Relaxed structures from a DFT study of Al(CH3)2I adsorbed on Al-terminated Al3Ti(110)

They can include metastable forms and reference structures, such as a clean host or a free molecule. Learned potentials proposed many of the starting structures, and made any amorphous part.

A slab (Al67C2H6ITi18), relaxed in rev-vdW-DF2 with the first 48 atoms held:
94
Lattice="10.842 0 0 -2.7105 12.9145 0 0 0 25" pbc="T T F"
Al 1.355 2.152 6
Al 4.066 2.152 6
Al 6.776 2.152 6
Al 9.487 2.152 6
Al -1.355 6.457 6
Al 1.355 6.457 6
Al 4.066 6.457 6
Al 6.776 6.457 6
Al -1.355 10.762 6
Al 1.355 10.762 6
Al 4.066 10.762 6
Al 6.776 10.762 6
Al 0 0 7.355
Ti 2.711 0 7.355
Al 5.421 0 7.355
Ti 8.132 0 7.355
Ti 0 4.305 7.355
Al 2.71 4.305 7.355
Ti 5.421 4.305 7.355
Al 8.132 4.305 7.355
Al 0 8.61 7.355
Ti 2.711 8.61 7.355
Al 5.421 8.61 7.355
Ti 8.131 8.61 7.355
Al 1.355 2.152 8.71
Al 4.066 2.152 8.71
Al 6.776 2.152 8.71
Al 9.487 2.152 8.71
Al -1.355 6.457 8.71
Al 1.355 6.457 8.71
Al 4.066 6.457 8.71
Al 6.776 6.457 8.71
Al -1.355 10.762 8.71
Al 1.355 10.762 8.71
Al 4.066 10.762 8.71
Al 6.776 10.762 8.71
Ti 0 0 10.066
Al 2.711 0 10.066
Ti 5.421 0 10.066
Al 8.132 0 10.066
Al 0 4.305 10.066
Ti 2.71 4.305 10.066
Al 5.421 4.305 10.066
Ti 8.132 4.305 10.066
Ti 0 8.61 10.066
Al 2.711 8.61 10.066
Ti 5.421 8.61 10.066
Al 8.131 8.61 10.066
Al 4.072 2.147 11.407
Al 9.493 2.15 11.408
Al 1.363 2.156 11.406
Al 6.783 2.151 11.406
Al 1.351 6.46 11.389
Al 4.057 6.461 11.419
Al 6.77 6.461 11.377
Al 9.481 6.453 11.409
Al -1.354 10.761 11.403
Al 1.356 10.762 11.359
Al 6.777 10.76 11.37
Al 4.059 10.764 11.502
Ti 2.712 0.003 12.774
Ti 8.155 -0.001 12.761
Ti -0.001 4.298 12.776
Ti 5.433 4.303 12.775
Ti 2.671 8.604 12.801
Ti 8.122 8.605 12.771
Al -0.038 8.598 12.918
Al 0.011 0.016 12.958
Al 2.725 4.32 12.973
Al 8.138 4.279 12.967
Al 5.397 8.625 12.982
Al 2.729 12.877 12.963
Al 1.297 6.401 14.002
Al 6.798 6.444 14.015
Al 1.297 10.78 13.96
Al 6.802 10.763 13.996
Al 1.365 2.149 14.062
Al 6.781 2.13 14.063
Al 9.489 2.142 14.066
Al 4.078 2.159 14.061
Al 9.471 6.451 14.067
Al -1.37 10.758 14.051
Al 4.092 6.442 14.16
Al 4.072 10.79 14.374
Al 2.36 8.543 15.448
C 4.075 11.129 16.367
H 4.732 11.997 16.538
H 0.356 9.496 16.813
H 3.08 11.38 16.769
I 4.231 6.858 16.869
C 1.259 8.912 17.049
H 4.48 10.286 16.952
H 0.942 7.963 17.509
H 1.843 9.467 17.799

A slab (Al67C2H6ITi18), relaxed in rev-vdW-DF2 with the first 48 atoms held:
94
Lattice="10.842 0 0 -2.7105 12.9145 0 0 0 25" pbc="T T F"
Al 1.355 2.152 6
Al 4.066 2.152 6
Al 6.776 2.152 6
Al 9.487 2.152 6
Al -1.355 6.457 6
Al 1.355 6.457 6
Al 4.066 6.457 6
Al 6.776 6.457 6
Al -1.355 10.762 6
Al 1.355 10.762 6
Al 4.066 10.762 6
Al 6.776 10.762 6
Al 0 0 7.355
Ti 2.711 0 7.355
Al 5.421 0 7.355
Ti 8.132 0 7.355
Ti 0 4.305 7.355
Al 2.71 4.305 7.355
Ti 5.421 4.305 7.355
Al 8.132 4.305 7.355
Al 0 8.61 7.355
Ti 2.711 8.61 7.355
Al 5.421 8.61 7.355
Ti 8.131 8.61 7.355
Al 1.355 2.152 8.71
Al 4.066 2.152 8.71
Al 6.776 2.152 8.71
Al 9.487 2.152 8.71
Al -1.355 6.457 8.71
Al 1.355 6.457 8.71
Al 4.066 6.457 8.71
Al 6.776 6.457 8.71
Al -1.355 10.762 8.71
Al 1.355 10.762 8.71
Al 4.066 10.762 8.71
Al 6.776 10.762 8.71
Ti 0 0 10.066
Al 2.711 0 10.066
Ti 5.421 0 10.066
Al 8.132 0 10.066
Al 0 4.305 10.066
Ti 2.71 4.305 10.066
Al 5.421 4.305 10.066
Ti 8.132 4.305 10.066
Ti 0 8.61 10.066
Al 2.711 8.61 10.066
Ti 5.421 8.61 10.066
Al 8.131 8.61 10.066
Al 4.069 2.146 11.39
Al 6.778 2.14 11.364
Al 1.361 2.151 11.368
Al -1.345 6.458 11.405
Al 1.358 6.463 11.409
Al 4.074 6.458 11.407
Al 6.779 6.451 11.405
Al -1.362 10.765 11.407
Al 1.35 10.758 11.408
Al 4.065 10.758 11.4
Al 6.769 10.76 11.394
Al 9.482 2.158 11.492
Ti 0.031 4.317 12.745
Ti 5.43 4.307 12.744
Ti 8.116 0.001 12.793
Ti 2.71 8.614 12.789
Ti 8.135 8.599 12.787
Ti -0.015 12.911 12.766
Al 5.39 0.017 12.888
Al -0.009 0.054 12.991
Al 2.737 4.325 12.972
Al 8.15 4.276 12.963
Al 0.002 8.603 12.974
Al 5.422 8.598 12.965
Al 1.394 2.164 13.986
Al 6.773 2.15 14.036
Al 4.024 10.723 14.026
Al 6.814 10.711 14.017
Al 4.039 2.13 14.099
Al -1.34 6.431 14.061
Al 1.362 6.45 14.064
Al 4.084 6.448 14.067
Al 6.781 6.445 14.061
Al -1.347 10.769 14.056
Al 1.341 10.779 14.065
Al 9.553 2.294 14.363
Al 5.415 12.871 15.371
C 9.594 2.595 16.366
I 5.413 2.06 16.544
H 10.084 3.577 16.475
H 10.21 1.856 16.903
H 8.612 2.655 16.86
C 5.58 12.479 17.291
H 6.585 12.08 17.502
H 4.845 11.713 17.585
H 8.134 0.452 17.92

A slab (Al67C2H6ITi18), relaxed in rev-vdW-DF2 with the first 48 atoms held:
94
Lattice="10.842 0 0 -2.7105 12.9145 0 0 0 25" pbc="T T F"
Al 1.355 2.152 6
Al 4.066 2.152 6
Al 6.776 2.152 6
Al 9.487 2.152 6
Al -1.355 6.457 6
Al 1.355 6.457 6
Al 4.066 6.457 6
Al 6.776 6.457 6
Al -1.355 10.762 6
Al 1.355 10.762 6
Al 4.066 10.762 6
Al 6.776 10.762 6
Al 0 0 7.355
Ti 2.711 0 7.355
Al 5.421 0 7.355
Ti 8.132 0 7.355
Ti 0 4.305 7.355
Al 2.71 4.305 7.355
Ti 5.421 4.305 7.355
Al 8.132 4.305 7.355
Al 0 8.61 7.355
Ti 2.711 8.61 7.355
Al 5.421 8.61 7.355
Ti 8.131 8.61 7.355
Al 1.355 2.152 8.71
Al 4.066 2.152 8.71
Al 6.776 2.152 8.71
Al 9.487 2.152 8.71
Al -1.355 6.457 8.71
Al 1.355 6.457 8.71
Al 4.066 6.457 8.71
Al 6.776 6.457 8.71
Al -1.355 10.762 8.71
Al 1.355 10.762 8.71
Al 4.066 10.762 8.71
Al 6.776 10.762 8.71
Ti 0 0 10.066
Al 2.711 0 10.066
Ti 5.421 0 10.066
Al 8.132 0 10.066
Al 0 4.305 10.066
Ti 2.71 4.305 10.066
Al 5.421 4.305 10.066
Ti 8.132 4.305 10.066
Ti 0 8.61 10.066
Al 2.711 8.61 10.066
Ti 5.421 8.61 10.066
Al 8.131 8.61 10.066
Al 6.769 2.143 11.405
Al 1.35 2.155 11.409
Al 4.058 2.152 11.405
Al 9.479 2.154 11.41
Al -1.349 6.462 11.379
Al 1.364 6.461 11.422
Al 4.07 6.459 11.386
Al 6.782 6.452 11.407
Al -1.356 10.76 11.368
Al 4.064 10.761 11.361
Al 6.774 10.761 11.405
Al 1.362 10.763 11.5
Ti 2.688 0.003 12.76
Ti 8.13 -0.001 12.773
Ti -0.013 4.311 12.773
Ti 5.42 4.289 12.777
Ti 2.75 8.605 12.801
Ti 8.141 8.604 12.772
Al 5.458 8.601 12.919
Al 10.832 0.02 12.962
Al 2.696 4.313 12.979
Al 8.123 4.285 12.961
Al 0.023 8.623 12.983
Al 2.691 12.872 12.959
Al 4.121 6.399 14
Al 9.464 6.448 14.015
Al -1.382 10.764 13.994
Al 4.125 10.78 13.963
Al 4.052 2.124 14.06
Al 6.767 2.143 14.057
Al 1.349 2.156 14.066
Al 9.484 2.154 14.068
Al 6.789 6.452 14.065
Al 6.791 10.761 14.054
Al 1.329 6.439 14.163
Al 1.349 10.787 14.37
Al 3.057 8.544 15.448
C 1.338 11.126 16.363
H 0.692 12.003 16.529
H 5.024 9.549 16.835
H 2.333 11.364 16.772
I 1.192 6.851 16.871
H 0.918 10.288 16.944
C 4.149 8.917 17.055
H 4.51 7.971 17.487
H 3.541 9.422 17.822

A slab (Al67C2H6ITi18), relaxed in rev-vdW-DF2 with the first 48 atoms held:
94
Lattice="10.842 0 0 -2.7105 12.9145 0 0 0 25" pbc="T T F"
Al 1.355 2.152 6
Al 4.066 2.152 6
Al 6.776 2.152 6
Al 9.487 2.152 6
Al -1.355 6.457 6
Al 1.355 6.457 6
Al 4.066 6.457 6
Al 6.776 6.457 6
Al -1.355 10.762 6
Al 1.355 10.762 6
Al 4.066 10.762 6
Al 6.776 10.762 6
Al 0 0 7.355
Ti 2.711 0 7.355
Al 5.421 0 7.355
Ti 8.132 0 7.355
Ti 0 4.305 7.355
Al 2.71 4.305 7.355
Ti 5.421 4.305 7.355
Al 8.132 4.305 7.355
Al 0 8.61 7.355
Ti 2.711 8.61 7.355
Al 5.421 8.61 7.355
Ti 8.131 8.61 7.355
Al 1.355 2.152 8.71
Al 4.066 2.152 8.71
Al 6.776 2.152 8.71
Al 9.487 2.152 8.71
Al -1.355 6.457 8.71
Al 1.355 6.457 8.71
Al 4.066 6.457 8.71
Al 6.776 6.457 8.71
Al -1.355 10.762 8.71
Al 1.355 10.762 8.71
Al 4.066 10.762 8.71
Al 6.776 10.762 8.71
Ti 0 0 10.066
Al 2.711 0 10.066
Ti 5.421 0 10.066
Al 8.132 0 10.066
Al 0 4.305 10.066
Ti 2.71 4.305 10.066
Al 5.421 4.305 10.066
Ti 8.132 4.305 10.066
Ti 0 8.61 10.066
Al 2.711 8.61 10.066
Ti 5.421 8.61 10.066
Al 8.131 8.61 10.066
Al 9.484 2.15 11.406
Al 1.357 2.151 11.408
Al 4.069 2.152 11.398
Al 6.772 2.152 11.396
Al 1.356 6.458 11.408
Al 4.071 6.464 11.412
Al 6.771 6.464 11.414
Al 9.485 6.458 11.409
Al -1.356 10.761 11.409
Al 1.356 10.763 11.407
Al 4.063 10.759 11.405
Al 6.778 10.758 11.405
Ti 0 4.301 12.779
Ti 5.42 4.313 12.805
Ti 2.702 8.605 12.764
Ti 8.139 8.605 12.764
Ti -0.002 12.912 12.787
Ti 5.42 12.9 12.789
Al 5.421 8.566 12.913
Al 2.702 4.295 12.955
Al 8.139 4.298 12.958
Al -0.001 8.607 12.96
Al 2.71 12.905 12.98
Al 8.129 12.899 12.974
Al 4.044 2.145 14.031
Al 6.796 2.144 14.03
Al 1.346 2.147 14.06
Al 9.491 2.146 14.058
Al -1.347 6.455 14.063
Al 1.345 6.454 14.061
Al 4.043 6.457 14.134
Al 6.8 6.461 14.137
Al -1.358 10.748 14.062
Al 1.359 10.746 14.061
Al 4.065 10.727 14.06
Al 6.772 10.728 14.058
Al 5.42 4.164 15.719
H 2.839 4.121 16.397
H 8.007 4.137 16.386
I 5.413 7.142 16.608
C 3.793 3.76 16.812
C 7.056 3.772 16.806
H 3.686 2.679 17.009
H 7.17 2.691 17.003
H 3.941 4.245 17.793
H 6.911 4.257 17.788

A slab (Al67C2H6ITi18), relaxed in rev-vdW-DF2 with the first 48 atoms held:
94
Lattice="10.842 0 0 -2.7105 12.9145 0 0 0 25" pbc="T T F"
Al 1.355 2.152 6
Al 4.066 2.152 6
Al 6.776 2.152 6
Al 9.487 2.152 6
Al -1.355 6.457 6
Al 1.355 6.457 6
Al 4.066 6.457 6
Al 6.776 6.457 6
Al -1.355 10.762 6
Al 1.355 10.762 6
Al 4.066 10.762 6
Al 6.776 10.762 6
Al 0 0 7.355
Ti 2.711 0 7.355
Al 5.421 0 7.355
Ti 8.132 0 7.355
Ti 0 4.305 7.355
Al 2.71 4.305 7.355
Ti 5.421 4.305 7.355
Al 8.132 4.305 7.355
Al 0 8.61 7.355
Ti 2.711 8.61 7.355
Al 5.421 8.61 7.355
Ti 8.131 8.61 7.355
Al 1.355 2.152 8.71
Al 4.066 2.152 8.71
Al 6.776 2.152 8.71
Al 9.487 2.152 8.71
Al -1.355 6.457 8.71
Al 1.355 6.457 8.71
Al 4.066 6.457 8.71
Al 6.776 6.457 8.71
Al -1.355 10.762 8.71
Al 1.355 10.762 8.71
Al 4.066 10.762 8.71
Al 6.776 10.762 8.71
Ti 0 0 10.066
Al 2.711 0 10.066
Ti 5.421 0 10.066
Al 8.132 0 10.066
Al 0 4.305 10.066
Ti 2.71 4.305 10.066
Al 5.421 4.305 10.066
Ti 8.132 4.305 10.066
Ti 0 8.61 10.066
Al 2.711 8.61 10.066
Ti 5.421 8.61 10.066
Al 8.131 8.61 10.066
Al 1.35 2.154 11.367
Al 6.775 2.165 11.364
Al 9.484 2.159 11.39
Al -1.35 6.461 11.408
Al 1.363 6.455 11.407
Al 4.073 6.46 11.394
Al 6.777 6.461 11.4
Al -1.358 10.757 11.409
Al 1.346 10.761 11.405
Al 4.063 10.768 11.405
Al 6.768 10.761 11.407
Al 4.071 2.147 11.492
Ti -0.03 12.903 12.745
Ti 5.412 12.913 12.744
Ti 0.015 4.308 12.766
Ti 5.438 4.304 12.793
Ti 2.707 8.62 12.787
Ti 8.132 8.605 12.788
Al 8.163 4.287 12.888
Al 5.403 0.029 12.964
Al 2.72 4.251 12.991
Al -0.002 8.616 12.974
Al 5.42 8.622 12.965
Al 8.105 12.894 12.972
Al 1.317 2.141 13.986
Al 6.781 2.154 14.036
Al 4.029 6.508 14.017
Al 6.819 6.498 14.026
Al 9.514 2.175 14.099
Al -1.34 6.44 14.065
Al 1.348 6.451 14.056
Al -1.361 10.77 14.064
Al 1.34 10.788 14.061
Al 4.062 10.774 14.061
Al 6.759 10.771 14.067
Al 4.001 2.014 14.363
Al 5.436 4.35 15.371
C 3.958 1.716 16.366
H 3.464 0.736 16.477
I 8.141 2.242 16.545
H 4.939 1.653 16.86
H 3.345 2.458 16.902
C 5.281 4.743 17.292
H 4.284 5.163 17.505
H 6.031 5.495 17.585
H 5.42 3.853 17.92
